Relaxed structures: amorphous SiO2/HfO2 with an oxide layer of 50% Nd and 50% Sr

Each slab has the added oxide between SiO2 below and HfO2 above. Learned potentials melted, quenched and relaxed it. DFT then relaxed only its middle, for up to 12 steps.

A slab (Hf24Nd4O106Si24Sr4), relaxed in r2SCAN:
162
Lattice="10.5 0 0 0 10.5 0 0 0 30" pbc="T T F"
O 2.996 5.014 5.37
O 5.246 6.572 5.711
O 5.366 3.873 5.771
Si 4.455 5.193 6.073
O 0.257 4.085 6.335
O 7.318 8.254 6.306
Si 1.819 4.564 6.438
O 7.016 1.911 6.51
O 10.146 8.079 6.66
Si 5.887 7.631 6.796
O 3.101 0.407 6.891
Si 5.922 2.995 7.031
O 2.465 3.141 6.959
O 4.772 8.794 7.048
O 1.563 6.036 7.101
Si 8.675 8.676 7.143
O 8.685 10.321 7.192
Si 8.118 1.306 7.544
Si 0.922 7.451 7.54
O 2.119 8.527 7.477
Si 3.167 1.871 7.639
Si 3.418 9.474 7.624
O 9.255 2.443 7.655
O 4.248 5.209 7.731
O 4.739 2.2 7.787
Si 10.026 3.853 7.788
O 6.521 4.073 8.122
O 9.201 5.213 8.188
O 6.17 6.789 8.169
Si 5.619 5.339 8.641
O 8.483 7.932 8.569
O 0.644 3.569 8.942
O 7.323 1.287 8.958
O 0.328 7.123 9.034
O 2.486 1.594 9.095
Si 9.276 6.598 9.087
O 3.622 9.763 9.227
Si 3.33 0.609 10.086
O 5.326 5.131 10.221
O 4.779 1.291 10.283
Si 8.238 0.965 10.353
O 9.559 1.962 10.367
Si 0.122 3.141 10.46
O 8.683 6.504 10.571
O 8.618 9.993 10.72
O 10.038 4.441 11.274
O 1.377 2.822 11.443
O 2.555 0.516 11.514
O 7.256 1.604 11.483
Si 5.672 1.524 11.578
O 7.456 4.475 11.651
Si 5.863 4.569 11.678
Si 8.79 5.384 11.742
O 5.304 3.062 12.048
O 5.284 0.288 12.532
Si 1.965 1.687 12.518
Nd 2.761 4.985 12.572
O 2.851 7.263 12.709
Sr 8.633 8.69 12.681
O 5.123 5.441 12.793
O 8.914 6.138 13.123
O 2.975 2.607 13.339
O 0.873 1.077 13.537
O 1.04 9.005 13.713
Si 2.5 8.278 13.871
O 6.255 8.604 13.917
Si 5.286 9.89 13.889
O 1.218 5.375 14.12
O 3.7 9.414 14.168
Si 0.425 10.325 14.542
O 9.31 10.286 14.525
Sr 4.915 2.906 14.679
O 5.606 0.512 15.017
O 6.747 4.461 14.975
Sr 9.596 4.663 14.957
Nd 5.599 6.398 14.972
O 3.552 5.12 15.063
O 2.503 7.467 15.329
Si 2.119 5.849 15.401
O 1.123 10.323 16.005
Nd 7.767 0.422 16.324
O 8.526 2.733 16.333
O 8.377 6.056 16.615
Sr 3.654 10.44 16.582
O 1.175 5.538 16.67
Hf 7.169 4.05 16.889
O 8.848 8.83 16.921
O 5.748 2.553 17.018
O 5.753 5.66 17.177
O 6.01 9.749 17.333
Si 8.444 7.392 17.515
Nd 0.464 9.437 18.223
O 1.841 7.508 18.532
O 1.676 0.934 18.619
O 7.2 7.51 18.594
O 9.481 0.778 18.707
Hf 0.778 5.748 18.675
O 9.653 7.189 18.669
O 4.259 0.615 18.845
O 1.718 3.898 18.767
O 9.718 4.204 18.854
Hf 5.381 2.396 19.005
O 4.364 4.205 18.983
O 4.568 7.713 19.027
O 6.949 3.851 19.063
Hf 0.402 2.391 19.218
Hf 5.584 5.916 19.166
Hf 5.671 9.491 19.228
O 6.753 1.03 19.553
Hf 2.935 7.676 20.306
O 1.835 9.394 20.311
Hf 8.446 0.442 20.41
Hf 2.857 0.606 20.388
Hf 2.955 4.122 20.43
Hf 8.444 4.315 20.406
O 1.831 5.86 20.43
Hf 8.409 7.571 20.421
O 7.181 9.239 20.517
O 7.115 5.925 20.552
O 1.666 2.344 20.783
O 4.312 2.379 20.835
O 9.371 2.382 20.805
O 9.641 9.289 20.775
O 4.309 5.874 20.877
O 9.632 5.896 20.91
O 4.305 9.476 20.887
O 3.149 0.637 22.53
O 8.4 0.637 22.519
O 3.15 4.115 22.529
O 8.401 4.114 22.521
O 3.162 7.625 22.525
O 8.413 7.625 22.516
O 0.43 0.628 22.726
O 5.678 0.627 22.725
O 0.43 4.121 22.726
O 5.679 4.121 22.725
O 0.441 7.624 22.716
O 5.689 7.625 22.713
Hf 4.562 2.375 23.016
Hf 9.813 2.373 23.009
Hf 4.574 5.873 23.007
Hf 9.826 5.872 23.003
Hf 4.573 9.375 23.009
Hf 9.826 9.374 23.001
Hf 1.904 0.625 24.117
Hf 7.157 0.626 24.108
Hf 1.905 4.12 24.116
Hf 7.157 4.12 24.109
Hf 1.911 7.623 24.11
Hf 7.163 7.624 24.101
O 0.756 2.373 24.539
O 3.2 2.376 24.498
O 6.008 2.375 24.538
O 8.45 2.375 24.488
O 0.767 5.877 24.534
O 3.208 5.873 24.48
O 6.018 5.878 24.529
O 8.458 5.873 24.471
O 0.766 9.371 24.532
O 3.207 9.376 24.481
O 6.019 9.372 24.531
O 8.459 9.377 24.47

A slab (Hf24Nd4O106Si24Sr4), relaxed in r2SCAN:
162
Lattice="10.5 0 0 0 10.5 0 0 0 30" pbc="T T F"
O 10.183 8.895 5.498
O 0.717 1.18 5.721
O 10.373 3.712 5.847
O 9.416 6.224 5.769
O 7.665 4.291 6.119
O 4.187 0.811 6.216
Si 0.645 10.102 6.193
O 5.076 3.48 6.261
Si 9.2 7.764 6.264
O 7.568 8.087 6.318
O 2.205 9.547 6.349
O 2.51 2.918 6.398
Si 9.216 4.729 6.423
Si 0.905 2.618 6.524
O 4.89 8.663 6.671
Si 3.995 2.358 6.79
O 5.842 6.102 6.828
Si 6.223 4.49 6.867
Si 3.746 9.859 6.889
Si 6.169 7.696 7.127
O 10.27 10.38 7.527
O 9.73 7.758 7.799
O 0.59 2.769 8.144
O 9.373 4.705 8.053
O 4.166 2.169 8.41
O 6.368 3.982 8.395
Si 9.988 9.17 8.54
O 3.679 10.112 8.51
O 6.127 0.39 8.691
O 6.428 7.874 8.75
Si 10.389 3.931 9.066
Si 4.596 0.791 9.172
O 0.977 9.071 9.161
O 8.571 9.499 9.217
O 1.181 4.863 9.501
O 4.954 5.761 9.574
O 3.59 7.998 9.588
Si 7.386 0.01 9.72
Si 5.082 7.376 9.751
Si 6.153 4.641 9.89
O 7.967 1.441 10.21
Si 2.135 8.559 10.204
O 9.756 3.259 10.383
Nd 3.236 3.395 10.422
O 7.49 5.374 10.427
O 4.427 1.142 10.686
O 5.498 3.648 10.948
O 1.671 7.207 10.93
Si 1.084 5.727 10.956
O 9.99 5.978 10.986
O 6.863 9.857 11.122
Si 9.155 1.969 11.19
O 1.902 1.953 11.294
O 5.53 7.639 11.265
O 2.131 9.776 11.252
O 10.191 0.747 11.407
Si 8.491 5.994 11.549
O 8.082 7.539 11.834
Si 1.31 0.563 11.89
O 1.945 4.791 11.914
Si 6.751 8.449 11.935
O 8.402 2.527 12.564
Sr 5.785 1.675 12.656
O 8.542 5.135 12.887
O 6.366 8.855 13.426
O 1.409 0.544 13.459
Sr 1.901 2.952 13.655
Si 8.595 3.752 13.735
O 4.159 2.074 14.218
O 9.966 3.493 14.486
O 6.678 6.527 14.643
O 7.284 3.904 14.718
Si 5.973 7.989 14.797
O 4.417 8.017 15.045
Sr 2.731 10.058 15.31
O 1.525 8.06 15.533
O 2.414 3.98 15.682
Si 6.836 5.249 15.691
O 6.823 8.795 15.92
Nd 2.877 6.417 16.042
Nd 4.232 2.836 16.344
O 5.345 4.976 16.293
Sr 9.912 7.68 16.373
O 5.147 0.397 16.67
Nd 0.352 3.364 16.654
O 8.07 5.567 16.696
O 7.943 0.467 16.784
O 1.476 1.248 16.799
Si 6.576 10.128 16.814
O 0.912 5.71 16.95
O 6.5 9.637 18.402
O 10.085 9.765 18.428
O 3.422 1.944 18.495
O 9.967 1.857 18.542
O 3.078 4.551 18.536
O 3.087 7.033 18.484
O 3.026 9.848 18.506
O 9.985 4.458 18.614
O 6.482 6.941 18.649
Hf 1.269 0.488 18.66
O 6.479 4.431 18.675
O 9.922 7.019 18.699
Hf 8.382 0.524 18.825
O 6.533 1.66 18.76
Hf 4.769 0.455 18.947
Hf 8.199 5.632 18.899
Hf 1.247 5.715 18.933
Hf 4.824 5.641 19.021
Hf 3.057 3.106 20.126
Hf 6.551 8.292 20.129
Hf 3.004 8.391 20.064
Hf 10.037 8.415 20.135
Hf 6.538 3.061 20.187
Hf 10.017 3.104 20.179
O 8.261 9.493 20.228
O 1.292 4.215 20.343
O 4.805 9.439 20.321
O 1.279 9.476 20.277
O 1.35 1.687 20.408
O 8.274 4.223 20.406
O 4.765 4.224 20.465
O 4.748 1.67 20.637
O 8.35 1.696 20.59
O 4.751 6.926 20.587
O 8.215 6.939 20.591
O 1.314 6.986 20.555
O 3.032 2.834 22.257
O 6.532 2.832 22.258
O 10.038 2.837 22.259
O 3.031 8.084 22.256
O 6.535 8.081 22.253
O 10.043 8.086 22.257
O 3.033 0.307 22.457
O 6.532 0.304 22.451
O 10.034 0.307 22.456
O 3.029 5.557 22.454
O 6.531 5.554 22.451
O 10.032 5.557 22.45
Hf 1.283 1.422 22.743
Hf 4.782 1.42 22.742
Hf 8.282 1.419 22.743
Hf 1.281 6.674 22.74
Hf 4.78 6.669 22.736
Hf 8.281 6.669 22.738
Hf 3.028 4.084 23.843
Hf 6.529 4.083 23.842
Hf 10.032 4.086 23.843
Hf 3.033 9.333 23.843
Hf 6.532 9.331 23.84
Hf 10.035 9.335 23.845
O 1.282 2.792 24.216
O 4.78 2.787 24.215
O 8.278 2.788 24.214
O 1.282 8.04 24.216
O 4.783 8.036 24.209
O 8.283 8.037 24.209
O 1.278 5.234 24.269
O 4.78 5.229 24.264
O 8.28 5.23 24.265
O 1.284 10.483 24.273
O 4.784 10.477 24.267
O 8.28 10.479 24.268

A slab (Hf24Nd4O106Si24Sr4), relaxed in r2SCAN:
162
Lattice="10.5 0 0 0 10.5 0 0 0 29" pbc="T T F"
O 1.71 0.561 5.077
O 2.025 3.406 5.205
O 8.828 3.955 5.516
O 2.77 6.049 5.467
O 9.518 6.581 5.457
O 4.935 7.755 5.58
O 2.35 8.626 5.585
O 10.242 9.147 5.551
Si 1.447 2 5.798
O 10.325 1.927 5.921
Si 1.227 9.735 5.921
O 7.623 1.511 6.026
Si 3.375 7.465 6.036
O 7.717 8.217 6.132
Si 2.111 4.739 6.181
Si 9.323 7.994 6.239
Si 8.882 2.516 6.293
Si 9.522 5.212 6.3
Si 6.15 8.318 6.552
O 5.924 9.937 6.644
O 0.576 4.932 6.679
Si 6.875 0.625 7.192
O 2.175 1.933 7.256
O 3.033 4.495 7.477
O 1.116 10.161 7.51
O 8.635 5.38 7.667
O 3.365 7.484 7.661
O 9.944 7.774 7.746
O 8.842 2.826 7.891
O 5.944 7.46 7.932
O 8.086 10.448 8.037
O 5.98 1.523 8.184
Si 1.67 0.915 8.408
Si 8.258 4.146 8.643
Si 4.543 7.228 8.75
O 6.67 3.954 8.866
O 3.127 0.31 9.011
Si 3.226 4.535 9.068
Si 5.694 2.708 9.258
Si 9.79 7.877 9.348
O 4.158 3.228 9.42
O 4.211 5.798 9.437
Si 7.876 9.794 9.54
O 8.208 8.21 9.596
O 1.72 4.586 9.729
O 0.81 1.143 9.752
O 9.32 4.298 9.863
O 4.223 8.392 9.856
O 10.495 6.607 10.038
O 10.356 9.259 9.973
O 6.315 10.025 9.994
Si 3.525 9.812 10.223
Si 0.218 5.012 10.334
O 6.218 2.148 10.686
O 8.351 0.362 10.755
Si 0.688 10.363 10.821
O 2.103 9.514 10.997
Si 6.748 0.684 11.094
O 4.312 0.087 11.414
O 0.253 4.625 11.877
O 0.298 0.333 12.289
O 6.488 0.461 12.68
O 8.321 8.063 12.814
Si 4.86 0.065 12.965
Si 0.458 5.162 13.402
O 1.751 6.104 13.43
Sr 2.421 8.348 13.432
O 4.841 9.156 13.678
O 4.129 1.215 13.795
Nd 9.098 9.994 13.781
Sr 1.757 1.649 13.949
O 9.557 5.89 13.882
Si 8.342 6.991 13.984
O 6.886 6.276 14.282
O 0.803 3.887 14.353
O 0.47 8.959 14.678
O 6.942 3.604 14.811
O 3.458 7.425 15.299
O 8.276 0.801 15.432
Sr 5.978 1.617 15.409
Si 6.731 5.037 15.44
O 8.539 7.945 15.357
Nd 2.835 5.37 15.456
Nd 5.501 7.992 15.73
Sr 9.488 3.14 15.909
O 1.087 1.169 16.054
O 5.223 5.382 16.05
Hf 10.358 7.926 16.244
O 8.016 5.329 16.388
O 0.965 6.246 16.381
O 5.723 9.968 16.92
O 10.24 9.455 17.551
Nd 8.086 0.346 17.786
O 2.87 4.476 17.805
Hf 1.211 0.555 17.898
O 3.032 1.736 17.97
O 9.895 1.732 17.997
O 6.173 1.772 17.959
O 6.224 7.082 17.952
O 2.85 9.708 17.965
O 9.938 4.409 18.058
O 9.785 6.979 18.131
O 2.947 6.91 18.216
Hf 4.536 0.373 18.338
O 6.401 4.486 18.278
Hf 8.179 5.508 18.429
Hf 1.159 5.63 18.414
Hf 4.657 5.551 18.43
O 8.064 9.234 19.385
Hf 6.412 2.934 19.625
Hf 9.913 2.93 19.61
Hf 2.866 2.969 19.574
Hf 9.916 8.339 19.627
Hf 2.829 8.357 19.57
Hf 6.388 8.107 19.661
O 4.751 9.336 19.652
O 1.197 4.135 19.816
O 4.545 4.086 19.823
O 1.074 9.41 19.751
O 1.177 1.596 19.92
O 8.207 4.069 19.868
O 8.085 1.576 20.003
O 1.08 6.879 20.033
O 4.629 1.543 20.07
O 4.732 6.767 20.088
O 8.043 6.778 20.073
O 2.874 2.698 21.714
O 6.374 2.705 21.719
O 9.868 2.702 21.708
O 2.883 7.947 21.709
O 9.873 7.948 21.704
O 6.389 7.953 21.713
O 2.881 0.171 21.901
O 6.379 0.175 21.908
O 9.876 0.174 21.898
O 2.879 5.419 21.91
O 6.378 5.426 21.916
O 9.878 5.42 21.905
Hf 1.127 1.286 22.187
Hf 4.629 1.29 22.2
Hf 8.127 1.294 22.193
Hf 1.128 6.533 22.191
Hf 4.629 6.537 22.198
Hf 8.131 6.541 22.195
Hf 2.875 3.948 23.301
Hf 9.874 3.949 23.297
Hf 6.376 3.955 23.306
Hf 2.88 9.2 23.292
Hf 6.384 9.203 23.298
Hf 9.879 9.202 23.288
O 1.119 2.652 23.662
O 4.622 2.655 23.675
O 8.127 2.66 23.671
O 1.126 5.096 23.725
O 4.623 5.099 23.73
O 8.128 5.103 23.726
O 1.129 7.905 23.657
O 4.634 7.906 23.668
O 8.139 7.909 23.67
O 1.13 10.347 23.712
O 4.629 10.347 23.722
O 8.132 10.353 23.72

A slab (Hf24Nd4O106Si24Sr4), relaxed in r2SCAN:
162
Lattice="10.5 0 0 0 10.5 0 0 0 29" pbc="T T F"
O 8.546 9.016 5.061
O 9.991 1.163 5.258
O 8.214 6.169 5.291
O 1.482 3.083 5.686
O 9.409 3.753 5.703
Si 7.879 7.685 5.824
Si 9.007 10.452 5.812
O 6.736 4.058 5.887
O 7.59 0.715 6.029
Si 10.462 2.546 6.047
O 2.165 5.665 5.97
O 6.249 7.796 5.98
Si 8.198 4.75 6.133
O 4.088 3.887 6.307
O 3.49 7.952 6.273
Si 2.477 4.132 6.454
O 5.176 10.099 6.496
Si 4.969 8.501 6.718
Si 5.566 3.624 6.935
Si 2.273 7.023 6.868
O 0.841 7.789 6.917
Si 6.334 0.602 7.048
O 9.816 9.944 7.138
O 5.664 2.043 7.248
O 8.616 7.689 7.262
O 10.492 2.224 7.63
Si 10.016 8.405 7.638
O 8.33 4.993 7.75
O 2.137 4.033 8.039
O 5.89 4.426 8.334
O 4.992 8.235 8.306
O 6.987 0.029 8.413
O 2.608 6.528 8.393
Si 0.127 1.533 9.042
Si 7.31 4.896 9.014
O 1.069 0.225 9.159
O 3.153 1.68 9.177
Si 3.704 7.72 9.172
O 10.092 8.115 9.215
Si 2.356 3.145 9.385
O 3.012 9.179 9.483
O 9.187 1.108 9.554
Si 2.566 0.231 9.802
Si 7.806 0.302 9.783
O 6.899 6.263 9.79
O 0.884 2.648 9.966
O 7.624 3.754 10.107
O 2.979 4.219 10.385
O 4.388 7.125 10.524
O 8.159 9.409 10.513
Si 9.543 8.527 10.704
O 7.058 1.262 10.848
Si 5.787 6.352 10.996
O 2.706 0.437 11.402
Si 7.522 2.772 11.421
O 5.295 4.88 11.419
O 0.251 9.222 11.422
O 9.121 7.211 11.591
Si 3.829 4.235 11.786
O 9.125 2.787 11.851
O 4.071 2.649 12.035
Sr 1.373 6.926 12.25
O 6.568 7.04 12.251
Sr 0.16 0.871 12.364
Si 3.333 1.353 12.662
O 0.383 4.759 12.652
O 6.718 2.821 12.784
O 8.245 5.056 12.808
Si 8.111 6.681 12.781
Si 9.514 4.005 12.94
O 3.128 5.11 12.908
O 2.022 1.807 13.495
O 4.299 0.476 13.591
Sr 6.673 0.599 13.724
O 0.551 8.075 13.999
O 9.665 3.222 14.332
O 8.363 7.199 14.267
O 9.459 10.413 14.252
Nd 1.677 4.024 14.643
Sr 5.996 4.019 14.877
Si 0.034 9.288 14.872
O 3.754 3.218 15.186
O 1.289 10.11 15.528
Nd 3.146 1.149 15.704
O 6.751 1.87 15.779
Nd 9.337 1.639 15.999
O 0.468 5.651 16.033
Hf 9.208 6.724 16.113
O 9.79 8.675 16.223
O 1.087 2.461 16.303
O 7.595 5.531 16.38
O 5.145 0.262 17.584
O 8.334 3.023 17.664
O 2.603 7.303 17.732
O 7.739 0.285 17.85
Hf 6.485 2.038 17.817
O 5.655 4.008 17.762
O 5.315 7.48 17.782
O 7.852 7.661 17.791
Nd 1.127 9.189 17.799
O 2.511 0.665 17.922
O 10.368 0.745 17.878
O 2.695 3.964 17.884
Hf 1.441 5.638 17.926
Hf 6.507 5.851 18.07
O 10.345 6.898 18.227
Hf 6.368 9.215 18.226
Hf 1.183 2.323 18.362
O 0.177 4.201 18.6
O 4.987 2.124 19.349
Hf 3.829 0.417 19.41
Hf 9.057 0.464 19.431
Hf 8.962 3.674 19.439
Hf 4.012 3.922 19.385
Hf 3.789 7.436 19.38
Hf 8.995 7.616 19.477
O 7.916 5.616 19.641
O 5.007 5.711 19.597
O 10.127 9.232 19.567
O 4.995 9.197 19.667
O 2.397 5.753 19.849
O 2.497 9.152 19.827
O 7.598 2.102 19.879
O 10.211 2.125 19.881
O 2.523 2.23 19.928
O 7.604 9.173 19.899
O 3.581 0.413 21.533
O 8.834 0.415 21.542
O 3.58 3.917 21.535
O 8.83 3.918 21.542
O 3.582 7.416 21.533
O 8.833 7.414 21.541
O 1.054 0.42 21.733
O 6.306 0.422 21.733
O 1.052 3.92 21.73
O 6.305 3.921 21.733
O 1.055 7.419 21.732
O 6.306 7.421 21.735
Hf 2.168 2.171 22.017
Hf 7.42 2.171 22.025
Hf 2.169 5.67 22.018
Hf 7.421 5.671 22.027
Hf 2.17 9.17 22.018
Hf 7.421 9.171 22.026
Hf 4.833 0.419 23.118
Hf 10.086 0.419 23.125
Hf 4.833 3.92 23.119
Hf 10.086 3.919 23.124
Hf 4.833 7.42 23.12
Hf 10.085 7.419 23.124
O 0.731 2.171 23.546
O 3.538 2.168 23.488
O 5.979 2.17 23.546
O 8.79 2.171 23.498
O 0.733 5.669 23.544
O 3.54 5.671 23.49
O 5.98 5.67 23.547
O 8.791 5.671 23.5
O 0.732 9.171 23.545
O 3.54 9.168 23.491
O 5.98 9.172 23.546
O 8.792 9.167 23.499

A slab (Hf24Nd4O106Si24Sr4), relaxed in r2SCAN:
162
Lattice="10.5 0 0 0 10.5 0 0 0 30" pbc="T T F"
O 1.194 2.421 5.478
O 9.444 0.815 5.837
O 3.773 2.955 5.903
O 1.853 4.984 5.86
O 1.628 7.661 5.956
O 5.391 8.342 6.112
O 7.312 9.922 6.136
Si 2.246 3.444 6.196
O 3.962 6.274 6.182
O 5.031 0.62 6.252
Si 0.433 1.247 6.3
O 1.341 10.381 6.257
O 9.752 8.802 6.426
Si 2.404 6.354 6.551
O 6.418 5.698 6.683
Si 0.856 8.887 6.694
Si 5.823 9.786 6.725
Si 8.786 10.09 6.689
Si 4.861 2.137 6.81
O 6.269 3.005 6.822
Si 5.295 6.881 6.825
Si 6.443 4.4 7.675
O 0.125 1.775 7.803
O 2.088 3.343 7.794
O 2.34 6.485 8.18
O 1.108 8.76 8.292
O 8.699 10.322 8.305
O 4.353 1.982 8.361
O 5.27 7.155 8.427
O 5.719 9.681 8.354
O 5.158 4.375 8.67
O 7.704 4.504 8.706
Si 0.986 2.712 8.783
Si 1.553 7.498 9.193
Si 5.941 8.342 9.283
O 0.121 3.906 9.43
Si 4.469 3.17 9.486
O 7.533 8.345 9.653
Si 8.219 9.872 9.731
O 1.614 1.699 9.889
O 0.4 6.597 9.9
O 7.097 0.345 10.331
O 3.263 3.886 10.28
O 2.545 8.057 10.305
Si 7.781 4.4 10.38
Si 0.206 5.095 10.502
O 5.362 2.468 10.651
O 7.911 2.804 10.71
O 5.121 8.511 10.669
O 9.467 9.722 10.697
O 9.153 5.15 10.968
Si 6.743 1.728 11.055
O 3.337 10.457 11.101
Si 2.154 1.056 11.299
O 6.698 5.129 11.3
Si 3.596 8.82 11.302
O 1.25 4.723 11.674
Si 2.709 3.947 11.837
Sr 8.188 7.236 11.93
O 0.969 0.268 12.04
O 2.56 2.353 12.209
Si 9.99 10.195 12.184
O 6.528 1.458 12.632
O 9.061 0.881 12.762
O 3.444 8.276 12.775
O 3.628 4.718 12.89
O 9.867 8.841 13.01
Nd 5.848 3.95 13.416
Si 7.801 1.283 13.747
O 7.862 2.812 14.222
O 8.108 6.99 14.194
Nd 3.524 6.941 14.654
O 7.573 0.099 14.798
O 5.588 7.814 14.765
O 4.891 2.853 15.133
O 6.293 5.395 15.218
Si 6.868 6.927 15.241
Nd 9.292 8.816 15.186
O 0.594 7.317 15.806
O 1.543 2.484 15.938
O 3.223 8.421 16.31
Sr 7.141 3.341 16.438
Sr 0.492 4.905 16.429
Sr 5.485 9.697 16.358
O 0.434 9.949 16.426
Hf 3.491 2.986 16.458
O 3.046 5 16.502
O 7.5 7.845 16.506
O 3.873 1.059 17.201
Hf 0.551 1.276 17.159
O 9.08 1.632 17.161
Hf 1.503 8.3 17.224
O 8.85 4.787 17.375
O 4.505 3.56 18.188
O 1.491 6.397 18.321
O 1.701 3.368 18.461
Si 3.583 0.385 18.639
O 2.016 10.415 18.565
O 7.026 10.386 18.56
Hf 3.12 5.066 18.716
O 7.049 3.023 18.797
O 6.837 6.318 18.806
Nd 8.218 8.232 18.818
O 0.093 8.489 18.861
O 4.486 9.551 18.862
O 0.031 1.334 19.117
Hf 8.44 1.421 19.141
O 4.046 6.783 19.076
Hf 8.228 4.825 19.2
O 4.316 1.284 19.858
O 9.31 6.372 19.942
O 9.336 3.272 20.003
Hf 5.472 3.084 20.101
O 9.065 10.176 20.134
Hf 0.789 3.013 20.222
Hf 0.7 6.779 20.166
Hf 0.559 10.116 20.25
Hf 5.841 10.197 20.214
Hf 5.525 6.413 20.285
O 4.288 4.673 20.437
O 1.575 4.94 20.629
O 6.582 8.333 20.652
O 6.854 1.41 20.761
O 6.795 4.734 20.803
O 1.635 8.423 20.845
O 1.655 1.318 20.881
O 0.399 3.108 22.429
O 5.649 3.107 22.43
O 0.398 6.61 22.428
O 5.648 6.61 22.429
O 0.398 10.111 22.427
O 5.648 10.108 22.428
O 2.927 3.101 22.625
O 8.177 3.103 22.626
O 2.927 6.6 22.624
O 8.177 6.601 22.627
O 2.927 10.101 22.625
O 8.176 10.101 22.624
Hf 1.813 1.351 22.913
Hf 7.064 1.351 22.912
Hf 1.814 4.851 22.913
Hf 7.064 4.853 22.914
Hf 1.814 8.352 22.911
Hf 7.064 8.351 22.913
Hf 4.399 3.1 24.015
Hf 9.65 3.102 24.014
Hf 4.399 6.601 24.014
Hf 9.65 6.601 24.013
Hf 4.4 10.1 24.013
Hf 9.65 10.101 24.013
O 0.445 1.356 24.387
O 3.255 1.35 24.439
O 5.695 1.353 24.385
O 8.505 1.351 24.437
O 0.445 4.857 24.383
O 3.254 4.85 24.439
O 5.694 4.856 24.386
O 8.504 4.851 24.441
O 3.254 8.35 24.437
O 0.445 8.357 24.384
O 5.695 8.356 24.386
O 8.505 8.351 24.438

A slab (Hf24Nd4O106Si24Sr4), relaxed in r2SCAN:
162
Lattice="10.5 0 0 0 10.5 0 0 0 29" pbc="T T F"
O 4.05 3.231 5.129
O 6.595 4.036 5.202
O 1.349 4.02 5.382
O 7.47 6.649 5.392
O 6.12 1.372 5.539
O 5.039 7.69 5.547
O 3.249 5.728 5.612
Si 5.555 2.891 5.714
O 6.96 9.418 5.749
O 9.084 4.483 5.801
Si 2.902 4.169 5.862
Si 7.578 5.099 5.966
Si 6.583 7.89 6.029
O 8.576 0.774 6.22
Si 0.034 3.964 6.366
Si 3.808 7.034 6.376
Si 7.029 0.372 6.475
O 2.605 8.134 6.486
O 0.534 10.145 6.718
O 0.008 2.388 6.754
Si 9.966 0.881 7.031
O 5.448 2.96 7.32
Si 1.488 8.949 7.372
O 2.979 3.756 7.453
O 6.995 5.216 7.502
O 0.316 5.029 7.558
O 6.71 7.757 7.653
O 4.504 6.445 7.75
O 0.514 7.755 7.928
O 6.599 0.377 8.099
Si 6.077 6.374 8.22
Si 4.164 3.02 8.277
O 2.411 9.719 8.457
O 9.461 0.794 8.56
Si 0.559 6.25 8.569
O 3.743 1.508 8.686
Si 2.636 0.534 9.359
O 1.289 1.446 9.415
O 1.974 6.114 9.356
Si 6.557 10.141 9.612
Sr 7.269 2.92 9.666
O 4.644 3.737 9.674
O 6.279 6.106 9.734
O 9.856 6.263 9.657
O 5.344 9.047 9.811
Si 10.326 1.077 9.965
O 7.918 9.323 10.033
O 6.373 0.937 10.531
O 9.718 2.326 10.787
O 10.288 10.202 10.822
O 3.006 10.457 10.76
Si 2.361 6.361 10.925
O 3.45 7.576 11.088
Si 4.378 4.053 11.313
Si 6.55 6.14 11.319
Si 9.752 6.314 11.303
Si 4.821 8.482 11.264
Si 8.906 9.4 11.345
O 3.05 4.981 11.465
O 8.083 5.998 11.618
O 10.03 4.71 11.745
O 5.664 4.9 11.802
O 1.004 6.669 11.764
O 9.463 7.938 11.842
O 5.966 7.499 11.928
O 7.682 3.036 12.034
Si 9.259 3.329 12.092
O 4.313 2.79 12.264
O 4.755 9.61 12.386
O 8.297 10.32 12.514
Hf 2.729 10.397 12.726
O 1.566 1.443 12.784
Nd 6.167 1.072 12.894
O 9.78 3.018 13.623
O 3.923 0.781 14.012
Sr 9.983 0.51 14.099
Nd 2.736 2.903 14.212
Sr 0.714 7.17 14.333
O 1.947 9.371 14.348
O 1.207 4.652 14.743
Sr 7.269 6.858 14.73
Si 10.146 4.125 14.849
O 9.334 5.525 14.768
O 6.901 0.806 15.054
O 8.678 9.224 15.26
O 1.341 1.396 15.546
O 5.713 5.285 15.511
O 6.081 8.786 15.711
Si 7.292 9.884 15.737
Hf 2.998 0.191 15.807
O 3.816 1.975 16.101
O 10.023 3.306 16.247
Nd 5.716 1.894 17.328
O 4.343 10.148 17.286
O 7.234 3.692 17.43
Hf 5.915 5.299 17.38
O 7.151 10.251 17.398
Hf 0.607 1.845 17.501
O 1.926 3.385 17.55
O 7.092 7.048 17.481
O 9.728 7.307 17.471
O 1.794 7.35 17.481
O 1.808 10.393 17.537
Nd 0.516 5.245 17.582
O 9.797 0.167 17.825
Hf 5.645 8.577 17.837
O 4.54 6.829 17.869
O 4.607 3.982 18.147
Hf 0.345 8.854 18.065
O 9.856 2.729 18.757
Hf 3.159 0.008 19.138
Hf 3.074 3.328 19.149
Hf 8.374 7.008 19.072
Hf 2.985 7.15 19.087
Hf 8.266 10.448 19.137
O 4.29 1.624 19.193
Hf 8.209 3.641 19.161
O 9.452 5.323 19.189
O 4.247 8.795 19.398
O 1.716 1.648 19.511
O 7.225 1.722 19.514
O 2.087 5.29 19.494
O 6.934 8.812 19.506
O 9.472 8.773 19.535
O 6.933 5.366 19.584
O 1.684 8.783 19.622
O 8.15 0.029 21.247
O 8.148 3.526 21.249
O 2.896 7.022 21.248
O 8.146 7.024 21.243
O 2.901 0.028 21.254
O 2.899 3.524 21.255
O 0.371 0.027 21.448
O 5.618 0.023 21.445
O 0.368 3.525 21.449
O 5.617 3.523 21.447
O 0.365 7.025 21.438
O 5.616 7.024 21.437
Hf 1.485 1.777 21.739
Hf 6.734 1.774 21.732
Hf 1.482 5.277 21.732
Hf 6.732 5.274 21.726
Hf 1.482 8.774 21.73
Hf 6.732 8.774 21.724
Hf 4.147 0.021 22.839
Hf 9.396 0.024 22.835
Hf 4.146 3.523 22.84
Hf 9.393 3.525 22.837
Hf 4.145 7.022 22.832
Hf 9.393 7.024 22.829
O 2.848 1.777 23.218
O 8.097 1.777 23.209
O 2.846 5.277 23.21
O 8.095 5.28 23.205
O 2.848 8.773 23.204
O 8.097 8.775 23.2
O 0.039 1.775 23.262
O 5.291 1.771 23.258
O 0.038 5.277 23.256
O 5.29 5.275 23.254
O 0.04 8.772 23.254
O 5.292 8.77 23.254
